Relaxed point defects in Ga4SnSb2Te (I-4)

Each is one defect in a periodic cell, named by the atoms that it adds and removes. Nearby atoms may have rearranged, and its site needn't be the most stable one. Unless it was free, the lattice is the bulk crystal's, which may come from another functional.

Te in place of one Ga atom (Ga23Sb12Sn6Te7, charge +1), relaxed in r2SCAN:
48
Lattice="3.0944 -9.2832 -6.1399 3.0944 9.2832 -6.1399 9.2832 -3.0944 6.1399" pbc="T T T"
Sb 6.212 -3.068 -9.242
Sb 5.914 3.312 -9.122
Te 9.577 -0.44 -8.999
Ga 4.554 -4.484 -7.723
Ga 4.619 1.534 -7.572
Ga 7.733 -1.72 -7.524
Sb 6.23 -5.985 -6.33
Sb 6.226 -0.02 -6.17
Sn 9.29 -3.18 -6.076
Sb 12.378 -0.017 -6.102
Sn 3.1 3.106 -6.145
Sb 6.214 6.189 -6.109
Ga 13.994 -4.618 -4.651
Ga 4.594 -1.521 -4.706
Ga 10.751 -1.537 -4.669
Ga 7.799 1.536 -4.691
Ga 4.598 4.653 -4.669
Te 4.603 -7.536 -4.559
Ga 7.798 -4.698 -4.584
Te 6.168 -3.083 -3.081
Te 12.351 -3.101 -3.075
Sb 3.106 0.011 -3.113
Sb 9.291 0.016 -3.088
Te 6.199 3.086 -3.067
Sb 9.252 -6.27 -3.032
Ga 10.767 -10.81 -1.534
Ga 7.732 -7.806 -1.452
Ga 4.614 -4.688 -1.452
Ga 10.757 -4.695 -1.481
Ga 7.742 -1.454 -1.484
Ga 4.613 1.467 -1.479
Ga 10.81 1.491 -1.466
Ga 7.774 4.694 -1.453
Ga 1.645 -1.458 -1.441
Sn 6.199 -6.224 -0.056
Sn 12.342 -6.144 -0.02
Sb 9.257 -3.082 -0.039
Sn 6.179 0.003 0
Sb 9.317 3.11 0
Ga 10.778 -7.643 1.416
Ga 7.713 -4.667 1.426
Ga 10.876 -1.581 1.425
Ga 7.664 1.602 1.434
Ga 4.84 -1.688 1.47
Te 9.264 0.009 3.007
Te 9.273 -6.132 3.1
Sb 6.278 -3.19 3.059
Sn 9.203 -3.072 6.024

Sb in place of one Ga atom (Ga23Sb13Sn6Te6, charge +1, atomic moments summing to 0.6 μB), relaxed in r2SCAN:
48
Lattice="3.0944 -9.2832 -6.1399 3.0944 9.2832 -6.1399 9.2832 -3.0944 6.1399" pbc="T T T"
Sb 6.206 -3.077 -9.248
Sb 6.027 3.233 -9.138
Te 9.498 -0.271 -9.031
Ga 4.596 -4.518 -7.681
Ga 4.623 1.559 -7.57
Ga 7.7 -1.689 -7.539
Sb 6.236 -6.06 -6.28
Sb 6.207 -0.01 -6.151
Sn 9.297 -3.141 -6.105
Sb 12.385 -0.01 -6.105
Sb 6.191 6.191 -6.133
Ga 13.978 -4.646 -4.673
Ga 4.587 -1.524 -4.693
Ga 10.76 -1.529 -4.664
Ga 7.8 1.526 -4.681
Ga 4.595 4.65 -4.679
Sb 4.631 -7.68 -4.586
Ga 7.802 -4.672 -4.619
Sb 9.278 -6.223 -3.054
Te 6.177 -3.088 -3.079
Te 12.368 -3.097 -3.077
Sb 3.095 0.003 -3.105
Sb 9.285 0.004 -3.077
Te 6.193 3.085 -3.077
Ga 10.766 -10.82 -1.526
Ga 10.785 -4.688 -1.472
Ga 1.603 -1.49 -1.48
Ga 7.741 -1.473 -1.471
Ga 4.622 1.462 -1.491
Ga 10.805 1.49 -1.467
Ga 7.758 4.689 -1.464
Ga 7.78 -7.704 -1.415
Ga 4.634 -4.678 -1.447
Sn 6.19 -6.198 -0.016
Sn 12.36 -6.161 -0.016
Sb 9.265 -3.087 -0.026
Sn 6.181 0.004 -0.002
Sn 12.37 0.008 -0.002
Sb 9.293 3.099 -0.011
Ga 10.831 -7.684 1.438
Ga 7.699 -4.637 1.446
Ga 4.775 -1.643 1.45
Ga 10.874 -1.574 1.442
Ga 7.667 1.587 1.444
Te 9.269 0.01 3.03
Te 9.266 -6.164 3.075
Sb 6.226 -3.147 3.055
Sn 9.198 -3.111 6.014

Sb in place of one Sn atom (Ga64Sb33Sn15Te16, charge +1), relaxed in r2SCAN:
128
Lattice="0 -12.3777 -12.2799 -12.3777 0 -12.2799 12.3777 0 -12.2799" pbc="T T T"
Te -3.084 -12.372 -33.771
Ga -1.527 -10.772 -32.138
Sn 3.091 -9.285 -30.69
Ga -4.585 -10.852 -29.232
Ga 1.607 -10.849 -29.231
Ga -1.599 -7.72 -29.236
Sb -3.091 -12.374 -27.624
Te -6.189 -9.281 -27.624
Te 0.004 -9.28 -27.625
Te 6.186 -9.285 -27.628
Sb -3.093 -6.191 -27.628
Ga -7.746 -10.896 -26.024
Ga -1.566 -10.886 -26.018
Ga 4.612 -10.889 -26.026
Ga -4.616 -7.676 -26.015
Ga 1.577 -7.674 -26.024
Ga -1.564 -4.713 -26.02
Sn -6.179 -12.376 -24.556
Sb -3.093 -9.283 -24.558
Sb 3.095 -9.283 -24.562
Sn 0.001 -6.197 -24.556
Sb 9.278 -9.28 -24.539
Sn 6.187 -6.189 -24.549
Sb 3.1 -3.098 -24.538
Ga -10.865 -10.772 -23.066
Ga -4.695 -10.809 -23.096
Ga 1.496 -10.816 -23.103
Ga 7.663 -10.819 -23.099
Ga -7.683 -7.753 -23.095
Ga -1.49 -7.758 -23.098
Ga 4.694 -7.757 -23.102
Ga -4.694 -4.626 -23.096
Ga 1.487 -4.638 -23.098
Ga -1.513 -1.605 -23.065
Te -3.092 -12.375 -21.487
Sb -6.19 -9.283 -21.493
Sb 0.004 -9.286 -21.496
Sb 6.182 -9.285 -21.485
Sb 12.357 -9.282 -21.478
Te -9.281 -6.188 -21.484
Te -3.093 -6.193 -21.49
Te 3.098 -6.187 -21.484
Te 9.283 -6.191 -21.482
Sb 0.019 -3.098 -21.478
Te 3.085 -0.007 -21.496
Ga -7.712 -10.757 -19.879
Ga -1.523 -10.764 -19.886
Ga 4.659 -10.774 -19.879
Ga -10.842 -7.795 -19.88
Ga -4.669 -7.798 -19.882
Ga 1.519 -7.796 -19.888
Ga 7.707 -7.799 -19.88
Ga -7.708 -4.579 -19.878
Ga -1.537 -4.583 -19.879
Ga 4.67 -4.576 -19.878
Ga -4.67 -1.62 -19.878
Ga 1.526 -1.604 -19.862
Sb 6.188 -12.376 -18.417
Sn -3.094 -9.283 -18.421
Sn 3.094 -9.275 -18.419
Sn 9.274 -9.278 -18.407
Sb -6.188 -6.189 -18.424
Sb 0.001 -6.189 -18.42
Sb 6.189 -6.189 -18.417
Sn -3.095 -3.092 -18.411
Sn 3.1 -3.097 -18.409
Sn 9.28 -3.099 -18.418
Sb 0 0 -18.408
Ga -4.585 -10.838 -16.963
Ga 1.598 -10.849 -16.98
Ga -7.791 -7.714 -16.965
Ga -1.613 -7.717 -16.962
Ga 4.583 -7.715 -16.958
Ga -10.763 -4.663 -16.962
Ga -4.586 -4.665 -16.965
Ga 1.6 -4.658 -16.958
Ga 7.795 -4.665 -16.959
Ga -7.79 -1.542 -16.962
Ga -1.606 -1.531 -16.952
Ga 4.587 -1.527 -16.954
Sb 3.096 -12.361 -15.361
Sb -3.096 -6.189 -15.35
Sb 9.284 -0.018 -15.361
Te 0.007 -9.295 -15.341
Sb -9.279 -6.188 -15.35
Sb 3.095 -6.185 -15.348
Te -6.184 -3.094 -15.347
Te -0.002 -3.098 -15.345
Te 6.192 -3.098 -15.346
Sb 3.092 -0.006 -15.344
Ga -1.615 -10.861 -13.773
Ga -4.623 -7.675 -13.751
Ga -7.755 -4.7 -13.751
Ga -10.762 -1.515 -13.771
Ga 1.565 -7.661 -13.738
Ga -1.578 -4.699 -13.745
Ga 4.616 -4.698 -13.736
Ga -4.613 -1.485 -13.744
Ga 1.566 -1.491 -13.736
Ga 7.746 -1.48 -13.742
Sb 3.095 -9.285 -12.298
Sn -0.005 -6.178 -12.276
Sn 6.187 -6.188 -12.279
Sb -3.095 -3.092 -12.28
Sb 3.091 -3.095 -12.275
Sb 9.284 -3.091 -12.298
Sn -0.001 0.001 -12.275
Sn 6.176 0 -12.278
Ga -1.488 -7.74 -10.818
Ga -4.694 -4.623 -10.822
Ga 1.492 -4.624 -10.815
Ga -7.662 -1.561 -10.819
Ga -1.493 -1.563 -10.823
Ga 4.696 -1.571 -10.817
Sb -6.181 -3.094 -9.205
Sb -0.003 -3.095 -9.215
Sb 6.19 -3.098 -9.214
Te 3.096 -0.004 -9.207
Ga -1.521 -4.579 -7.604
Ga -4.66 -1.601 -7.602
Ga 1.524 -1.613 -7.609
Sb 0.002 0 -6.154
Sb -0.002 -6.188 -6.14
Sn 3.092 -3.094 -6.141
Sb -6.188 0.001 -6.139
Ga -1.595 -1.531 -4.699
Te -0.001 -3.085 -3.061
Sb -0.001 0 -0.005

Te in place of one Sb atom (Ga64Sb31Sn16Te17, charge +1), relaxed in r2SCAN:
128
Lattice="0 -12.3777 -12.2799 -12.3777 0 -12.2799 12.3777 0 -12.2799" pbc="T T T"
Ga -1.593 -10.699 -32.218
Te -0.003 -12.376 -30.716
Sn -3.118 -9.271 -30.653
Ga -4.608 -10.86 -29.231
Ga 1.671 -10.794 -29.181
Ga -1.6 -7.703 -29.231
Sb -3.102 -12.355 -27.605
Te -6.193 -9.284 -27.622
Te -0.007 -9.281 -27.621
Te 6.183 -9.287 -27.631
Sb -3.098 -6.19 -27.618
Ga -7.765 -10.897 -26.026
Ga -1.568 -10.882 -25.996
Ga 4.616 -10.882 -26.016
Ga -4.622 -7.679 -26.014
Ga 1.579 -7.667 -26.014
Ga -1.569 -4.697 -26.025
Sn -6.192 -12.372 -24.556
Sb 3.091 -9.282 -24.553
Sn -6.192 -6.189 -24.553
Sn -0.007 -6.187 -24.556
Sn 6.186 -6.189 -24.557
Sb -3.098 -9.278 -24.547
Ga -10.884 -10.818 -23.124
Ga -4.698 -10.817 -23.095
Ga 1.492 -10.812 -23.093
Ga 7.667 -10.801 -23.108
Ga -7.683 -7.755 -23.102
Ga -1.485 -7.756 -23.093
Ga 4.697 -7.751 -23.099
Ga -4.695 -4.626 -23.102
Ga 1.498 -4.628 -23.107
Ga -1.495 -1.561 -23.121
Te -9.279 -12.375 -21.501
Sb -6.19 -9.284 -21.495
Sb 0.002 -9.284 -21.485
Sb 6.181 -9.285 -21.486
Te -3.094 -6.191 -21.487
Te 3.095 -6.184 -21.484
Te 9.282 -6.196 -21.484
Sb -0.018 -3.1 -21.509
Ga -7.698 -10.781 -19.888
Ga -1.522 -10.768 -19.877
Ga 4.655 -10.768 -19.88
Ga -10.866 -7.78 -19.891
Ga -4.668 -7.8 -19.882
Ga 1.529 -7.797 -19.885
Ga 7.704 -7.798 -19.885
Ga -7.713 -4.58 -19.88
Ga -1.515 -4.598 -19.888
Ga 4.668 -4.579 -19.882
Ga 1.585 -1.675 -19.938
Ga -4.684 -1.6 -19.889
Sn -9.276 -9.271 -18.458
Sn -3.107 -3.107 -18.457
Sn -3.097 -9.282 -18.419
Sn 3.092 -9.281 -18.412
Sb -6.189 -6.189 -18.423
Sb 0.001 -6.197 -18.42
Sb 6.187 -6.189 -18.412
Sn 3.108 -3.106 -18.374
Sn 9.281 -3.097 -18.413
Ga 1.604 -10.853 -16.964
Ga -4.581 -10.844 -16.958
Ga -7.795 -7.719 -16.961
Ga -1.607 -7.722 -16.96
Ga 4.579 -7.715 -16.956
Ga -10.772 -4.66 -16.96
Ga -4.582 -4.663 -16.96
Ga 1.594 -4.676 -16.952
Ga 7.796 -4.663 -16.957
Ga -7.797 -1.538 -16.958
Ga 4.605 -1.521 -16.952
Ga -1.675 -1.583 -16.9
Sb -3.093 -12.376 -15.352
Te 0.002 -9.284 -15.353
Sb -9.283 -6.191 -15.354
Sb -3.096 -6.192 -15.353
Te -6.183 -3.095 -15.351
Sb 3.095 -6.187 -15.338
Te 0.005 -3.095 -15.341
Te 6.193 -3.094 -15.343
Sb 3.096 -0.025 -15.328
Ga -1.571 -10.885 -13.748
Ga -4.625 -7.675 -13.744
Ga 1.564 -7.677 -13.743
Ga -7.755 -4.705 -13.748
Ga -1.583 -4.708 -13.737
Ga 4.62 -4.697 -13.736
Ga -10.808 -1.493 -13.747
Ga -4.623 -1.494 -13.731
Ga 1.565 -1.494 -13.713
Ga 7.761 -1.478 -13.743
Sb -3.098 -9.283 -12.286
Sb 3.096 -9.281 -12.287
Sn 0 -6.188 -12.277
Sb -9.281 -3.098 -12.288
Sb -3.096 -3.097 -12.273
Sb 3.097 -3.1 -12.267
Sb 9.278 -3.094 -12.286
Sn -0.003 0.001 -12.263
Sn 6.183 -0.003 -12.276
Ga -1.5 -7.752 -10.828
Ga -4.7 -4.63 -10.818
Ga 1.484 -4.624 -10.815
Ga -7.67 -1.581 -10.829
Ga -1.495 -1.568 -10.815
Ga 4.696 -1.563 -10.814
Sb 0.015 -9.282 -9.23
Te 3.094 -6.19 -9.208
Sb -6.185 -3.097 -9.207
Sb -0.004 -3.096 -9.207
Sb 6.187 -3.1 -9.215
Te -3.092 0 -9.204
Te 3.092 -0.002 -9.204
Te 9.276 -0.006 -9.219
Ga -1.531 -4.58 -7.603
Ga -4.658 -1.611 -7.604
Ga 1.52 -1.611 -7.6
Sb -0.004 -6.183 -6.14
Sn 3.092 -3.097 -6.139
Sb -6.178 -0.001 -6.141
Sb 0 -0.001 -6.142
Sb 6.177 -0.001 -6.14
Ga -1.605 -1.527 -4.684
Te -0.001 -3.096 -3.074
Sb 3.092 -0.005 -3.074
Sn -0.002 -0.001 -0.012

Sb in place of one Te atom (Ga64Sb33Sn16Te15, charge -1), relaxed in r2SCAN:
128
Lattice="0 -12.3777 -12.2799 -12.3777 0 -12.2799 12.3777 0 -12.2799" pbc="T T T"
Sb 0.004 -9.283 -33.755
Ga -1.529 -10.766 -32.142
Sb 0.014 -12.37 -30.695
Sn 3.078 -9.317 -30.678
Ga -4.566 -10.842 -29.249
Ga 1.538 -10.799 -29.18
Ga -1.539 -7.767 -29.183
Sb -3.085 -12.367 -27.62
Sb 3.082 -12.365 -27.642
Te -6.185 -9.282 -27.628
Sb 0 -9.282 -27.624
Te 6.184 -9.286 -27.627
Sb -3.083 -6.202 -27.644
Sb 3.083 -6.199 -27.614
Ga -1.52 -10.827 -26.09
Ga 1.52 -7.74 -26.085
Ga -7.759 -10.893 -26.028
Ga 4.597 -10.888 -26.017
Ga -4.6 -7.675 -26.017
Ga -1.565 -4.723 -26.019
Sn -6.185 -12.375 -24.558
Sn -0.038 -12.361 -24.574
Sn 6.181 -12.373 -24.562
Sb -3.081 -9.301 -24.567
Sb 3.082 -9.264 -24.563
Sb 9.282 -9.283 -24.554
Sn -6.186 -6.192 -24.562
Sn 0.036 -6.203 -24.575
Sn 6.185 -6.188 -24.557
Sn 0 0.001 -24.556
Ga -10.891 -10.808 -23.097
Ga -4.696 -10.799 -23.106
Ga 1.487 -10.819 -23.122
Ga 7.673 -10.816 -23.098
Ga -7.68 -7.752 -23.102
Ga 4.695 -7.761 -23.107
Ga -1.484 -7.749 -23.124
Ga -4.695 -4.626 -23.105
Ga 1.478 -4.621 -23.103
Ga -1.496 -1.566 -23.105
Te -3.095 -12.375 -21.492
Sb -6.19 -9.284 -21.492
Sb -0.001 -9.285 -21.504
Sb 6.182 -9.283 -21.493
Te -9.28 -6.186 -21.487
Te -3.093 -6.194 -21.492
Te 3.096 -6.187 -21.492
Sb -0.005 -3.093 -21.492
Te 3.094 -0.003 -21.488
Ga -7.718 -10.76 -19.88
Ga -1.522 -10.762 -19.886
Ga 4.661 -10.772 -19.885
Ga -10.842 -7.796 -19.862
Ga -4.668 -7.798 -19.883
Ga 1.519 -7.8 -19.893
Ga 7.711 -7.807 -19.883
Ga -7.71 -4.577 -19.88
Ga -1.53 -4.581 -19.886
Ga 4.665 -4.579 -19.878
Ga -4.667 -1.608 -19.887
Ga 1.511 -1.607 -19.879
Sb 6.194 -12.371 -18.422
Sn -3.098 -9.286 -18.416
Sn 3.092 -9.28 -18.42
Sn 9.297 -9.247 -18.403
Sb -6.196 -6.197 -18.421
Sb -0.001 -6.189 -18.426
Sb 6.193 -6.188 -18.422
Sb 12.366 -6.197 -18.415
Sn -9.288 -3.098 -18.414
Sn -3.096 -3.093 -18.418
Sn 3.094 -3.087 -18.416
Sn 9.282 -3.099 -18.418
Sb 6.182 -0.001 -18.42
Ga -4.59 -10.85 -16.958
Ga 1.607 -10.854 -16.967
Ga -7.814 -7.722 -16.963
Ga -1.604 -7.721 -16.963
Ga 4.586 -7.716 -16.961
Ga -10.771 -4.677 -16.962
Ga -4.587 -4.666 -16.971
Ga 1.602 -4.656 -16.962
Ga 7.801 -4.667 -16.951
Ga -7.788 -1.531 -16.967
Ga -1.609 -1.513 -16.97
Ga 4.577 -1.522 -16.946
Sb -3.094 -12.376 -15.35
Sb -3.098 -6.194 -15.354
Te -12.377 -3.098 -15.352
Te -6.185 -3.097 -15.351
Te -0.005 -3.091 -15.353
Te 0.004 -9.285 -15.349
Sb 3.096 -6.183 -15.349
Te 6.191 -3.094 -15.349
Ga -7.764 -4.708 -13.751
Ga -4.613 -1.477 -13.753
Ga -1.571 -10.889 -13.739
Ga -4.623 -7.679 -13.741
Ga 1.571 -7.668 -13.74
Ga -1.574 -4.701 -13.749
Ga 4.619 -4.696 -13.735
Ga -10.81 -1.491 -13.742
Ga 1.561 -1.465 -13.741
Ga 7.759 -1.484 -13.738
Sb 3.094 -9.284 -12.285
Sn -0.005 -6.186 -12.276
Sb -9.281 -3.097 -12.281
Sb -3.096 -3.09 -12.285
Sb 3.086 -3.086 -12.285
Sb 9.287 -3.1 -12.289
Ga -1.483 -7.76 -10.814
Ga -4.694 -4.625 -10.825
Ga 1.49 -4.621 -10.82
Ga -7.676 -1.564 -10.824
Ga -1.484 -1.565 -10.824
Ga 4.701 -1.568 -10.822
Te -3.093 -6.19 -9.208
Sb -6.186 -3.095 -9.211
Sb -0.003 -3.095 -9.21
Sb 6.191 -3.098 -9.215
Te 3.093 -0.003 -9.212
Te 9.284 0 -9.208
Ga -1.515 -4.585 -7.598
Ga -4.662 -1.604 -7.6
Ga 1.525 -1.612 -7.605
Sb -0.001 0 -6.147
Ga -1.605 -1.529 -4.683
Sb 3.094 -0.006 -3.075
